Relaxed point defects in Cs2LiSbBr6 (Fm-3m)

Each is one defect in a periodic cell, named by the atoms that it adds and removes. Nearby atoms may have rearranged, and its site needn't be the most stable one. Unless it was free, the lattice is the bulk crystal's, which may come from another functional.

Br in place of one Li atom (Br31Cs10Li4Sb5, charge -1, atomic moments summing to 0.8 μB), relaxed in r2SCAN+rVV10:
50
Lattice="0 10.9873 0 -10.9873 5.4936 -5.4936 -5.4936 5.4936 10.9873" pbc="T T T"
Br -10.92 8.277 -5.421
Li -10.969 10.985 -5.431
Br -10.901 13.7 -5.43
Cs -8.197 8.251 -2.802
Br -11.065 10.995 -2.835
Cs -8.189 13.717 -2.804
Br -10.917 16.473 -2.667
Br -8.249 5.471 -0.134
Br -11.054 8.204 -0.08
Br -8.539 10.996 -0.086
Br -11.079 13.769 -0.074
Li -11.007 16.483 -0.07
Sb -5.496 5.489 -0.006
Br -5.515 8.162 -0.018
Sb -11.137 10.99 -0.047
Br -5.494 10.981 -0.002
Br -5.477 13.803 0.008
Br -13.744 16.487 0.048
Br -2.742 5.51 0.124
Br -2.449 10.982 0.071
Br -10.91 16.48 2.423
Cs -8.289 8.258 2.695
Br -11.006 10.986 2.727
Cs -13.736 13.733 2.744
Cs -8.287 13.718 2.7
Cs -13.731 19.231 2.741
Cs -2.792 2.735 2.794
Br -5.62 5.502 2.75
Cs -2.803 8.259 2.792
Br -5.565 10.993 3.043
Sb -10.946 16.48 5.339
Br -3.067 5.488 5.423
Br -10.918 8.275 5.414
Br -10.913 13.698 5.424
Br -13.725 16.477 5.435
Br -8.157 16.48 5.448
Li -5.556 5.498 5.509
Sb -16.332 10.986 5.531
Li -10.925 10.986 5.466
Br -8.325 10.989 5.538
Br -5.564 8.207 5.561
Br -13.415 10.993 5.552
Sb -5.536 10.991 5.643
Br -5.569 13.771 5.562
Br -10.922 16.482 7.94
Br -10.866 10.973 8.228
Br -5.469 5.499 8.253
Cs -8.191 8.223 8.282
Cs -8.197 13.751 8.282
Br -5.572 10.986 8.558

Br in place of one Sb atom (Br31Cs10Li5Sb4, charge -2), relaxed in r2SCAN+rVV10:
50
Lattice="0 10.9873 0 -10.9873 5.4936 -5.4936 -5.4936 5.4936 10.9873" pbc="T T T"
Cs -8.441 8.034 -2.953
Br -10.941 11.035 -2.711
Cs -8.242 13.995 -2.704
Br -11.004 16.457 -2.507
Li -10.959 16.502 -0.092
Br -0.081 2.839 -0.007
Li -0.063 5.248 -0.004
Sb -5.409 5.573 0.035
Br -2.66 5.714 0.034
Br -5.45 8.344 -0.014
Br -1.303 9.53 -0.004
Br -13.689 11.014 0.002
Sb -10.935 11.019 0.033
Li -5.519 10.962 -0.029
Br -8.126 11.053 -0.033
Br -3.023 11.416 -0.01
Br -5.45 13.78 0.005
Br -10.928 8.248 0.071
Br -13.752 16.518 0.117
Br -8.216 5.55 0.154
Br -10.954 13.788 0.155
Cs -2.515 2.714 2.746
Cs -8.218 8.292 2.73
Br -5.496 10.975 2.677
Cs -8.208 13.729 2.71
Br -11.093 16.56 2.655
Cs -13.761 19.432 2.746
Br -5.311 5.539 2.822
Br -10.911 10.981 2.812
Cs -2.687 8.312 2.993
Cs -13.96 13.516 2.958
Br -8.186 16.478 5.245
Br -5.462 13.774 5.316
Br -5.511 8.227 5.439
Br -8.318 11.012 5.44
Br -10.962 13.706 5.421
Sb -10.985 16.501 5.429
Br -10.889 8.272 5.519
Br -13.652 10.911 5.515
Li -11.224 10.99 5.495
Sb -5.51 11.016 5.468
Br -13.721 16.414 5.47
Br -15.967 18.792 5.521
Li -5.516 5.506 5.592
Br -5.551 5.439 8.003
Cs -8.234 13.804 7.985
Cs -8.047 8.184 8.214
Br -10.905 11.047 8.239
Br -5.578 11.052 8.206
Br -10.923 16.496 8.211

Br in place of one Sb atom (Br31Cs10Li5Sb4, charge -3, atomic moments summing to 0.8 μB), loosely relaxed in r2SCAN+rVV10:
50
Lattice="0 10.9873 0 -10.9873 5.4936 -5.4936 -5.4936 5.4936 10.9873" pbc="T T T"
Cs -8.445 8.033 -2.849
Br -10.976 11.037 -2.667
Cs -8.363 14.122 -2.743
Br -11.021 16.516 -2.492
Br -2.725 5.433 -0.064
Br -8.161 10.964 -0.086
Br -5.906 13.886 -0.094
Li -10.964 16.491 -0.069
Sb -5.467 5.596 0.008
Br -5.406 8.381 0.023
Br -1.484 9.421 0
Br -13.703 11.006 0.003
Sb -10.947 11.012 0.031
Li -5.488 11.009 -0.05
Br -3.207 11.771 0.018
Br -11.002 8.281 0.095
Br -13.744 16.57 0.056
Br -8.281 5.74 0.175
Br -10.954 13.811 0.179
Br -5.602 10.987 2.672
Cs -8.203 13.801 2.694
Br -11.108 16.587 2.657
Cs -2.497 2.755 2.756
Br -5.278 5.542 2.783
Cs -8.229 8.329 2.758
Br -10.862 10.961 2.845
Cs -13.775 19.468 2.787
Cs -13.91 13.492 2.889
Cs -2.659 8.323 2.974
Br -8.094 16.622 5.238
Br -5.497 13.782 5.29
Br -5.386 8.24 5.447
Br -10.65 13.674 5.365
Br -8.301 10.839 5.549
Li -11.205 10.965 5.51
Sb -5.498 11.001 5.459
Br -13.629 11.055 5.503
Br -16.478 13.866 5.492
Br -13.547 15.965 5.505
Sb -10.961 16.422 5.455
Br -15.698 18.581 5.518
Li -5.548 5.484 5.615
Br -11.115 8.224 5.593
Br -5.504 5.449 8.026
Cs -8.116 13.782 8.001
Cs -7.978 8.152 8.208
Br -5.469 11.04 8.196
Br -10.973 11.141 8.217
Br -10.875 16.37 8.183
Li -5.532 10.79 10.936

Cs in place of one Br atom (Br29Cs11Li5Sb5, charge +2), loosely relaxed in r2SCAN+rVV10:
50
Lattice="0 10.9873 0 -10.9873 5.4936 -5.4936 -5.4936 5.4936 10.9873" pbc="T T T"
Br -10.734 16.46 -2.788
Br -10.975 10.981 -2.589
Br -5.496 10.982 -2.617
Cs -8.272 8.377 -2.398
Cs -8.286 13.414 -2.118
Br -13.63 16.379 -0.195
Sb -0.18 0.135 -0.041
Br -2.647 5.422 -0.001
Br -8.246 5.472 -0.028
Sb -5.41 5.463 -0.047
Br -11.039 8.152 0.038
Br -5.33 8.266 -0.003
Br -0.242 8.343 0.009
Li -5.801 10.86 -0.006
Br -2.679 11.268 -0.031
Br -5.394 13.679 0.019
Li -10.941 16.448 0.018
Sb -11.148 10.942 0.134
Br -11.042 13.724 0.154
Br -8.292 10.86 0.429
Cs -13.818 18.999 2.346
Cs -13.893 13.836 2.512
Br -5.269 10.976 2.609
Cs -8.134 13.793 2.641
Br -5.445 5.472 2.669
Cs -8.198 8.047 2.7
Cs -2.672 2.827 2.752
Cs -2.727 8.154 2.761
Br -11.079 16.416 2.773
Br -11.44 10.92 3.031
Br -8.196 11.026 5.14
Sb -5.425 10.98 5.319
Br -5.438 13.734 5.326
Li -16.386 16.525 5.319
Br -2.869 5.494 5.426
Br -5.611 8.152 5.384
Li -10.481 11.747 5.398
Li -5.688 5.506 5.467
Br -10.482 8.102 5.473
Br -16.238 13.869 5.531
Br -8.313 16.058 5.518
Sb -11.071 16.484 5.529
Br -11.941 13.675 5.55
Br -13.795 17.174 5.589
Cs -13.41 9.939 5.764
Br -10.936 10.975 8.016
Br -5.427 5.478 8.189
Cs -8.146 8.335 8.185
Br -5.508 11.026 8.186
Cs -8.216 13.677 8.272

Cs in place of one Br atom (Br29Cs11Li5Sb5, charge +1, atomic moments summing to 0.5 μB), loosely relaxed in r2SCAN+rVV10:
50
Lattice="0 10.9873 0 -10.9873 5.4936 -5.4936 -5.4936 5.4936 10.9873" pbc="T T T"
Br -5.633 10.952 -2.713
Br -10.637 16.446 -2.745
Br -10.982 11.014 -2.612
Cs -8.309 8.349 -2.44
Cs -8.322 13.457 -2.155
Li -5.557 10.944 -0.058
Br -8.258 5.457 0.037
Sb -5.455 5.48 -0.017
Br -2.664 5.467 0.045
Br -11.066 8.165 -0.025
Br -5.521 8.222 -0.008
Br -0.085 8.383 0.029
Br -3.052 10.931 -0.025
Br -5.466 13.672 0.028
Li -10.962 16.455 -0.031
Sb -11.126 10.95 0.101
Br -11.041 13.729 0.178
Br -8.263 10.859 0.32
Cs -13.846 19.047 2.3
Cs -13.923 13.823 2.501
Cs -2.669 2.67 2.604
Cs -2.732 8.243 2.649
Cs -8.139 13.734 2.629
Br -5.455 5.487 2.692
Cs -8.196 8.111 2.678
Br -5.445 10.908 2.69
Br -11.065 16.487 2.7
Br -11.337 10.894 3.02
Br -8.209 11.058 5.249
Br -2.66 10.864 5.276
Br -5.389 13.724 5.258
Li -16.387 16.651 5.323
Br -2.846 5.516 5.373
Br -5.671 8.149 5.429
Sb -5.461 10.972 5.36
Li -5.715 5.501 5.542
Br -10.333 8.059 5.544
Li -10.476 11.803 5.452
Br -11.983 13.671 5.499
Br -8.294 15.918 5.521
Sb -11.042 16.477 5.49
Br -13.728 17.206 5.511
Br -16.156 14.008 5.577
Cs -13.263 9.859 5.74
Br -10.919 10.998 8.042
Br -5.431 5.501 8.167
Br -5.532 11.057 8.239
Cs -8.14 8.184 8.42
Cs -8.204 13.764 8.441
Sb -5.497 5.745 10.971

Li in place of one Br atom (Br29Cs10Li6Sb5, charge +2), relaxed in r2SCAN+rVV10:
50
Lattice="0 10.9873 0 -10.9873 5.4936 -5.4936 -5.4936 5.4936 10.9873" pbc="T T T"
Br -10.811 16.431 -2.689
Br -5.395 10.918 -2.627
Cs -8.284 13.551 -2.554
Br -10.991 10.95 -2.385
Cs -8.291 8.474 -2.189
Sb -5.472 5.446 -0.15
Br -2.599 5.229 -0.106
Li -5.839 10.964 -0.053
Br -5.454 13.665 -0.131
Br -5.28 8.245 -0.035
Br -8.212 5.503 0.101
Br -0.135 8.052 0.093
Br -2.287 11.239 0.053
Br -10.991 13.761 0.08
Li -11.007 16.474 0.058
Br -11.106 8.222 0.221
Sb -11.2 10.997 0.232
Br -8.363 10.984 0.444
Cs -13.882 13.966 2.317
Br -5.37 5.441 2.439
Br -5.308 11.009 2.551
Cs -2.707 8.224 2.699
Cs -8.203 13.843 2.735
Cs -13.898 18.973 2.697
Cs -2.695 2.778 2.775
Cs -8.241 8.105 2.778
Br -11.073 16.467 2.762
Br -12.292 11.049 3.49
Br -8.274 11.027 5.217
Br -2.909 5.535 5.32
Br -5.539 8.159 5.263
Sb -5.474 10.98 5.274
Br -2.692 11.021 5.299
Br -5.472 13.759 5.355
Br -8.177 16.417 5.443
Br -10.908 8.22 5.544
Li -10.762 10.731 5.46
Br -10.877 13.731 5.456
Sb -10.998 16.474 5.521
Li -13.012 12.416 5.555
Br -15.467 13.485 5.563
Br -13.784 16.594 5.647
Sb -16.25 21.755 5.565
Li -5.564 5.476 5.714
Br -12.078 11.1 7.577
Cs -8.18 8.146 8.084
Br -5.573 10.9 8.131
Cs -8.185 13.696 8.162
Br -5.442 5.407 8.266
Li -5.421 10.821 10.673

Li in place of one Br atom (Br29Cs10Li6Sb5, charge -2), loosely relaxed in r2SCAN+rVV10:
50
Lattice="0 10.9873 0 -10.9873 5.4936 -5.4936 -5.4936 5.4936 10.9873" pbc="T T T"
Br -10.999 11.001 -2.898
Cs -8.256 8.418 -2.679
Br -10.677 16.467 -2.657
Br -5.696 5.465 -2.637
Cs -8.282 13.568 -2.626
Li -5.548 10.973 -0.181
Br -2.701 5.515 -0.121
Br -10.95 8.192 -0.08
Sb -10.965 10.961 -0.054
Li -10.885 16.458 -0.055
Br -8.174 11.008 -0.007
Br -11.071 13.755 -0.029
Sb -5.485 5.474 0.062
Br -5.647 8.245 0.074
Br -5.571 13.703 0.086
Br -8.254 5.423 0.245
Br -3.19 10.956 0.251
Cs -2.631 2.71 2.543
Br -11.101 16.505 2.515
Cs -13.79 19.033 2.532
Cs -2.648 8.266 2.571
Br -10.889 10.929 2.631
Cs -13.771 13.935 2.582
Br -5.894 11.005 2.802
Br -5.329 5.463 2.862
Cs -8.363 8.101 2.919
Cs -8.454 13.847 2.991
Br -2.727 11.046 5.157
Br -2.708 5.383 5.396
Br -5.338 8.208 5.404
Br -12.14 9.018 5.422
Sb -5.491 10.963 5.441
Br -12.007 12.932 5.413
Li -16.173 16.497 5.435
Sb -10.759 16.494 5.407
Li -5.389 5.467 5.528
Sb -16.12 10.998 5.485
Li -13.425 11.015 5.459
Br -5.582 13.732 5.492
Br -16.347 13.834 5.492
Br -13.603 16.45 5.458
Br -16.314 19.143 5.476
Br -7.9 16.552 5.602
Li -10.707 10.928 5.676
Br -8.293 10.775 5.787
Br -5.159 5.515 8.128
Br -10.939 16.478 8.234
Br -5.43 10.972 8.297
Cs -8.115 7.971 8.486
Cs -8.108 14.011 8.479

Li in place of one Br atom (Br29Cs10Li6Sb5, charge +1, atomic moments summing to 0.5 μB), relaxed in r2SCAN+rVV10:
50
Lattice="0 10.9873 0 -10.9873 5.4936 -5.4936 -5.4936 5.4936 10.9873" pbc="T T T"
Br -5.564 10.914 -2.701
Br -10.807 16.533 -2.656
Cs -8.378 13.578 -2.641
Br -10.996 10.9 -2.478
Cs -8.276 8.449 -2.226
Br -5.667 13.689 -0.16
Br -2.639 5.186 -0.122
Sb -5.517 5.429 -0.144
Li -5.245 10.957 -0.064
Br -5.387 8.236 0.008
Br -2.773 11.109 0.028
Br -10.978 13.773 0.009
Li -11.008 16.448 0.012
Br -8.231 5.543 0.128
Br -0.158 8.069 0.118
Br -11.114 8.223 0.204
Sb -11.149 10.98 0.155
Br -8.394 10.977 0.373
Cs -13.807 13.924 2.298
Br -5.387 5.398 2.445
Br -5.581 11.022 2.649
Cs -2.726 2.66 2.669
Cs -2.753 8.314 2.65
Br -11.039 16.488 2.712
Cs -13.889 19.04 2.664
Cs -8.233 8.148 2.794
Cs -8.259 13.805 2.751
Br -12.025 10.999 3.358
Br -2.927 5.552 5.236
Br -5.605 8.164 5.319
Br -2.704 10.998 5.283
Sb -5.509 10.997 5.358
Br -11.079 13.743 5.441
Br -5.421 13.757 5.392
Li -10.706 10.702 5.494
Br -8.282 11.202 5.478
Li -13.099 12.153 5.504
Br -15.328 13.52 5.534
Br -8.162 16.312 5.485
Sb -11.009 16.471 5.504
Br -13.753 16.717 5.523
Br -10.715 8.214 5.581
Sb -16.018 10.811 5.59
Li -5.513 5.487 5.741
Br -12.03 11.055 7.594
Cs -8.13 8 8.245
Br -5.496 10.867 8.218
Br -5.32 5.446 8.269
Cs -8.171 13.829 8.322
Li -5.467 11.03 10.75

Li in place of one Br atom (Br29Cs10Li6Sb5, charge -1, atomic moments summing to 0.5 μB), loosely relaxed in r2SCAN+rVV10:
50
Lattice="0 10.9873 0 -10.9873 5.4936 -5.4936 -5.4936 5.4936 10.9873" pbc="T T T"
Br -11.031 10.997 -2.881
Br -5.762 5.506 -2.656
Br -10.668 16.476 -2.678
Cs -8.292 8.367 -2.638
Cs -8.318 13.622 -2.613
Br -2.7 5.512 -0.135
Li -5.532 10.966 -0.073
Li -10.926 16.461 -0.066
Br -10.956 8.189 -0.034
Sb -10.996 10.964 -0.042
Br -8.18 11.01 -0.017
Br -5.55 13.704 0.022
Br -11.065 13.772 -0.017
Sb -5.508 5.476 0.052
Br -5.619 8.25 0.066
Br -8.282 5.444 0.229
Br -3.142 10.948 0.193
Cs -2.622 2.675 2.539
Cs -13.795 13.838 2.542
Cs -13.831 19.113 2.528
Cs -2.636 8.292 2.574
Br -11.1 16.499 2.641
Br -10.893 10.95 2.653
Br -5.344 5.418 2.849
Cs -8.254 8.184 2.78
Br -5.8 11.039 2.792
Cs -8.313 13.781 2.795
Br -2.704 11.065 5.22
Br -5.337 8.196 5.349
Br -2.737 5.39 5.431
Br -11.988 8.954 5.424
Li -13.299 11.019 5.444
Br -11.876 13.027 5.413
Li -5.492 5.469 5.498
Sb -16.05 11 5.473
Sb -5.478 10.956 5.469
Br -5.678 13.733 5.528
Br -16.28 13.832 5.513
Br -13.686 16.45 5.518
Li -16.364 16.495 5.461
Sb -10.98 16.502 5.465
Br -8.125 16.57 5.495
Br -16.251 19.142 5.48
Li -10.616 10.958 5.717
Br -8.244 10.649 5.805
Br -5.269 5.523 8.095
Br -10.953 16.481 8.224
Br -5.371 10.943 8.297
Cs -8.042 7.983 8.539
Cs -8.057 13.97 8.529

Li in place of one Sb atom (Br30Cs10Li6Sb4, charge -2), relaxed in r2SCAN+rVV10:
50
Lattice="0 10.9873 0 -10.9873 5.4936 -5.4936 -5.4936 5.4936 10.9873" pbc="T T T"
Li -10.985 10.984 -5.492
Cs -8.348 8.132 -2.873
Cs -8.349 13.837 -2.873
Br -10.976 16.478 -2.77
Br -10.964 10.987 -2.728
Br -5.508 10.983 -2.71
Li -11 16.479 -0.314
Sb -5.501 5.492 0.019
Br -2.756 5.492 0.012
Br -5.555 8.279 -0.01
Sb -10.968 10.986 0.007
Br -8.214 10.979 -0.002
Li -5.186 10.986 -0.03
Br -2.722 10.988 0.006
Br -5.56 13.692 -0.013
Br -13.692 16.469 0.031
Br -8.323 5.495 0.072
Br -10.989 8.2 0.051
Br -10.977 13.771 0.055
Cs -2.626 2.648 2.637
Cs -2.622 8.335 2.635
Cs -8.242 8.246 2.742
Br -5.534 10.989 2.662
Cs -8.241 13.723 2.744
Br -11.041 16.486 2.723
Br -5.44 5.485 2.768
Br -10.952 10.979 2.814
Cs -13.858 13.634 2.85
Cs -13.858 19.323 2.852
Br -5.507 8.197 5.432
Br -5.494 13.773 5.436
Br -8.161 16.474 5.412
Br -2.792 5.5 5.454
Br -10.923 8.276 5.498
Br -13.761 10.984 5.483
Li -11.296 10.984 5.508
Br -8.272 10.991 5.49
Sb -5.516 10.985 5.479
Br -10.928 13.692 5.493
Br -13.719 16.478 5.473
Sb -10.98 16.478 5.465
Li -5.485 5.493 5.8
Br -10.97 10.986 8.187
Br -5.519 10.983 8.229
Br -5.506 5.494 8.259
Cs -8.132 8.135 8.362
Cs -8.131 13.841 8.361
Li -5.494 5.496 10.983
Br -5.494 8.375 10.982
Br -5.494 13.596 10.982

Sb in place of one Br atom (Br29Cs10Li5Sb6, charge +2), relaxed in r2SCAN+rVV10:
50
Lattice="0 10.9873 0 -10.9873 5.4936 -5.4936 -5.4936 5.4936 10.9873" pbc="T T T"
Br -10.294 16.388 -2.929
Br -5.498 11.063 -2.728
Br -10.917 10.877 -2.489
Cs -8.034 8.386 -2.393
Cs -8.319 13.432 -2.309
Li -5.383 10.907 -0.065
Sb -5.361 5.426 0.03
Br -8.153 5.504 0.001
Br -0.057 8.028 0.036
Br -2.863 11.139 0.043
Br -11.045 13.741 0.03
Br -5.536 13.69 0.014
Li -10.894 16.392 -0.006
Br -11.014 8.174 0.092
Br -5.331 8.255 0.08
Sb -11.08 10.908 0.089
Br -2.529 5.196 0.174
Br -8.274 10.936 0.279
Cs -13.869 14.107 2.306
Cs -13.998 19.028 2.533
Cs -8.091 8.07 2.624
Br -5.451 11.03 2.639
Cs -2.768 2.682 2.746
Cs -2.709 8.229 2.682
Cs -8.259 13.862 2.722
Br -11.088 16.581 2.706
Br -5.448 5.425 2.761
Br -12.165 11.295 3.428
Br -8.319 10.878 5.014
Br -2.698 11.051 5.24
Br -5.487 8.185 5.308
Sb -5.511 10.956 5.3
Li -5.58 5.429 5.397
Br -2.807 5.433 5.38
Br -15.406 13.387 5.425
Br -5.655 13.745 5.424
Br -10.999 13.987 5.532
Sb -11.091 16.558 5.497
Br -8.311 16.648 5.473
Br -13.859 16.452 5.605
Br -12.107 8.711 5.718
Li -10.6 10.734 5.722
Sb -13.558 11.108 5.702
Br -5.419 5.476 8.056
Br -5.661 10.885 8.186
Br -10.709 11.141 8.207
Cs -8.206 8.198 8.29
Cs -8.21 13.83 8.269
Li -5.475 10.993 10.649
Sb -5.442 16.24 10.793

Sb in place of one Br atom (Br29Cs10Li5Sb6, charge -2), loosely relaxed in r2SCAN+rVV10:
50
Lattice="0 10.9873 0 -10.9873 5.4936 -5.4936 -5.4936 5.4936 10.9873" pbc="T T T"
Cs -8.398 8.204 -2.765
Br -5.541 10.982 -2.764
Br -5.533 5.471 -2.711
Br -11.019 10.969 -2.739
Cs -8.403 13.728 -2.733
Br -11.133 16.479 -2.501
Br -8.165 10.947 -0.058
Br -0.109 2.992 -0.019
Br -2.799 5.446 0.007
Sb -5.509 5.48 0.02
Br -0.178 7.962 -0.006
Br -5.58 8.257 -0.017
Br -13.728 11.005 0.035
Sb -10.964 10.975 0.023
Li -5.397 10.976 -0.011
Br -2.972 10.995 -0.01
Br -5.635 13.693 -0.002
Br -13.725 16.431 0.041
Li -10.956 16.471 -0.029
Br -8.338 5.507 0.09
Br -11.031 8.204 0.083
Br -10.987 13.75 0.071
Cs -2.703 2.613 2.599
Cs -2.714 8.357 2.607
Cs -8.224 8.212 2.735
Br -5.596 10.975 2.693
Cs -8.238 13.734 2.741
Br -11.073 16.465 2.669
Cs -13.879 19.214 2.731
Br -5.422 5.487 2.843
Br -10.795 10.98 2.786
Cs -13.884 13.708 2.771
Br -5.516 8.203 5.425
Br -5.432 13.748 5.406
Br -8.192 16.405 5.36
Li -5.471 5.484 5.517
Br -10.796 8.252 5.495
Sb -13.408 10.914 5.467
Sb -15.954 10.956 5.494
Li -10.718 11.01 5.507
Sb -5.464 10.978 5.485
Br -10.967 13.707 5.502
Li -16.448 16.466 5.507
Br -13.74 16.536 5.466
Sb -10.961 16.479 5.465
Br -8.254 11.046 5.598
Br -5.647 5.482 7.985
Br -5.515 10.98 8.229
Cs -8.193 8.095 8.372
Cs -8.209 13.867 8.37

Sb in place of one Br atom (Br29Cs10Li5Sb6, charge +3, atomic moments summing to 0.6 μB), loosely relaxed in r2SCAN+rVV10:
50
Lattice="0 10.9873 0 -10.9873 5.4936 -5.4936 -5.4936 5.4936 10.9873" pbc="T T T"
Br -10.351 16.39 -2.936
Br -5.423 11.101 -2.664
Br -10.924 10.965 -2.49
Cs -8.078 8.409 -2.404
Cs -8.265 13.498 -2.09
Li -5.679 10.849 -0.068
Sb -5.347 5.412 0.007
Br -8.153 5.502 -0.021
Br -10.999 8.175 0.037
Br -5.272 8.227 -0.044
Li -10.865 16.41 0.008
Br -2.557 5.338 0.118
Sb -11.087 10.911 0.089
Br -2.6 11.025 0.081
Br -5.392 13.656 0.081
Br -11.066 13.746 0.184
Br -8.231 10.882 0.324
Cs -14.023 19.053 2.4
Cs -13.923 14.136 2.488
Cs -7.979 8.063 2.58
Br -5.285 10.924 2.575
Cs -2.684 2.715 2.741
Br -5.382 5.484 2.699
Cs -2.675 8.189 2.695
Cs -8.179 13.893 2.697
Br -11.091 16.672 2.752
Br -12.015 11.3 3.472
Br -8.313 10.902 4.969
Sb -5.472 10.929 5.243
Br -2.691 11.011 5.264
Br -5.586 13.739 5.288
Li -5.564 5.428 5.39
Br -5.475 8.177 5.366
Br -8.29 16.642 5.445
Br -2.8 5.452 5.453
Br -16.099 13.62 5.505
Br -10.95 14.008 5.547
Sb -11.057 16.561 5.516
Br -12.66 8.737 5.701
Li -10.501 10.321 5.734
Sb -13.445 11.209 5.668
Br -13.838 16.361 5.657
Br -5.538 5.464 8.112
Br -10.904 11.039 8.067
Br -5.662 10.988 8.121
Cs -8.18 13.714 8.193
Cs -8.091 8.217 8.346
Li -5.452 10.858 10.632
Sb -5.472 16.33 10.806
Br -5.472 13.634 10.941

Sb in place of one Br atom (Br29Cs10Li5Sb6, charge +1, atomic moments summing to 0.5 μB), loosely relaxed in r2SCAN+rVV10:
50
Lattice="0 10.9873 0 -10.9873 5.4936 -5.4936 -5.4936 5.4936 10.9873" pbc="T T T"
Br -10.91 10.822 -2.792
Br -5.615 11.093 -2.764
Br -10.936 16.422 -2.702
Cs -8.426 13.58 -2.469
Cs -8.111 8.369 -2.398
Sb -5.442 5.436 0.029
Br -8.229 5.491 -0.028
Sb -11.028 10.931 0.026
Li -5.482 10.932 -0.015
Br -3 11.095 -0.034
Br -5.596 13.709 -0.044
Br -11.043 13.762 -0.008
Li -10.936 16.422 -0.035
Br -2.629 5.254 0.098
Br -10.98 8.18 0.072
Br -5.384 8.263 0.102
Br -8.204 10.969 0.216
Cs -13.704 13.862 2.459
Cs -13.925 19.107 2.484
Cs -2.741 2.648 2.726
Cs -8.129 8.154 2.661
Cs -2.698 8.208 2.677
Cs -8.261 13.744 2.744
Br -10.956 16.544 2.689
Br -5.503 5.371 2.753
Br -5.473 11.024 2.76
Br -11.156 11.074 2.791
Br -2.791 5.395 5.345
Br -5.38 8.157 5.346
Br -8.283 10.704 5.306
Sb -5.483 10.906 5.45
Br -2.718 11.025 5.406
Br -13.75 16.485 5.35
Li -5.534 5.408 5.537
Br -12.16 8.867 5.53
Br -5.702 13.724 5.512
Br -10.941 14.023 5.488
Li -16.469 16.411 5.479
Sb -11.044 16.61 5.462
Br -8.22 16.64 5.543
Br -16.457 19.042 5.476
Sb -16.467 21.761 5.498
Li -10.654 10.883 5.624
Sb -13.589 11.252 5.569
Br -15.625 13.482 5.562
Br -5.38 5.516 8.183
Br -10.854 11.172 8.169
Cs -8.212 8.18 8.315
Br -5.561 10.795 8.314
Cs -8.227 13.842 8.331

Sb in place of one Br atom (Br29Cs10Li5Sb6, charge -1, atomic moments summing to 0.4 μB), loosely relaxed in r2SCAN+rVV10:
50
Lattice="0 10.9873 0 -10.9873 5.4936 -5.4936 -5.4936 5.4936 10.9873" pbc="T T T"
Br -5.692 5.472 -2.761
Cs -8.324 8.31 -2.757
Br -11.074 10.973 -2.762
Br -5.533 10.981 -2.742
Cs -8.324 13.629 -2.719
Br -10.845 16.464 -2.669
Br -2.808 5.441 -0.131
Br -0.086 2.941 -0.016
Sb -5.544 5.479 -0.003
Br -0.176 8.029 0.017
Br -11.076 8.194 0
Br -5.581 8.248 -0.039
Br -8.218 10.925 -0.006
Sb -11.005 10.979 -0.005
Li -5.481 10.976 0.018
Br -3.055 11 0.021
Br -5.651 13.693 0
Br -10.966 13.755 0.026
Li -10.948 16.471 -0.036
Br -8.344 5.526 0.144
Cs -2.737 2.66 2.609
Cs -2.761 8.294 2.624
Br -5.658 10.955 2.732
Cs -13.77 13.788 2.736
Br -11.061 16.473 2.69
Cs -13.748 19.142 2.698
Br -5.411 5.497 2.798
Cs -8.243 8.216 2.76
Br -10.924 10.971 2.799
Cs -8.251 13.731 2.774
Sb -13.543 10.893 5.449
Br -2.688 10.903 5.371
Br -5.378 13.752 5.427
Li -5.451 5.485 5.518
Br -2.775 5.567 5.466
Br -5.558 8.197 5.5
Br -10.748 8.258 5.517
Sb -16.238 10.963 5.493
Li -10.736 10.986 5.524
Sb -5.452 10.979 5.49
Br -10.946 13.721 5.514
Br -8.138 16.383 5.499
Li -16.448 16.475 5.483
Br -13.724 16.542 5.499
Sb -10.942 16.479 5.503
Br -8.233 11.093 5.676
Br -5.415 5.454 8.152
Br -5.4 11.004 8.245
Cs -8.208 8.112 8.34
Cs -8.227 13.832 8.351

Sb in place of one Cs atom (Br30Cs9Li5Sb6, charge +2), relaxed in r2SCAN+rVV10:
50
Lattice="0 10.9873 0 -10.9873 5.4936 -5.4936 -5.4936 5.4936 10.9873" pbc="T T T"
Br -10.969 13.641 -5.481
Br -11.008 16.564 -2.793
Sb -7.366 9.497 -2.663
Br -11.072 10.843 -2.684
Cs -8.527 13.907 -2.738
Br -5.575 11.407 -2.626
Br -5.76 8.377 -0.752
Br -8.106 11.014 -0.269
Li -10.947 16.562 -0.246
Sb -5.537 5.325 -0.073
Br -2.75 5.54 -0.072
Br -2.816 10.931 -0.103
Br -11.05 13.732 -0.052
Br -13.739 10.967 0.02
Br -13.717 16.418 -0.032
Br -8.312 5.352 0.139
Li -0.125 5.463 0.066
Sb -11.078 10.972 0.055
Li -5.349 10.868 0.154
Br -10.996 8.163 0.278
Br -5.396 13.732 0.285
Cs -8.156 8.271 2.634
Cs -13.867 19.237 2.647
Br -5.412 5.7 2.704
Cs -2.675 8.255 2.727
Br -5.549 10.815 2.66
Cs -13.887 13.578 2.706
Cs -8.146 13.644 2.736
Cs -2.658 2.697 2.778
Br -11.184 16.043 2.762
Br -10.892 11.241 2.884
Br -10.969 8.172 4.993
Br -5.462 13.775 5.337
Sb -10.929 16.57 5.279
Li -5.479 5.485 5.386
Br -13.698 10.86 5.36
Sb -16.446 10.985 5.44
Br -16.427 13.74 5.445
Br -8.271 16.393 5.355
Br -5.556 8.189 5.494
Sb -5.484 10.964 5.5
Li -11.029 11.035 5.591
Br -8.33 11.06 5.583
Br -13.808 16.44 5.957
Br -11.346 13.697 6.442
Br -5.57 5.44 8.111
Br -11.03 10.352 8.186
Cs -8.016 13.664 8.238
Cs -8.026 8.289 8.259
Br -5.323 10.983 8.263
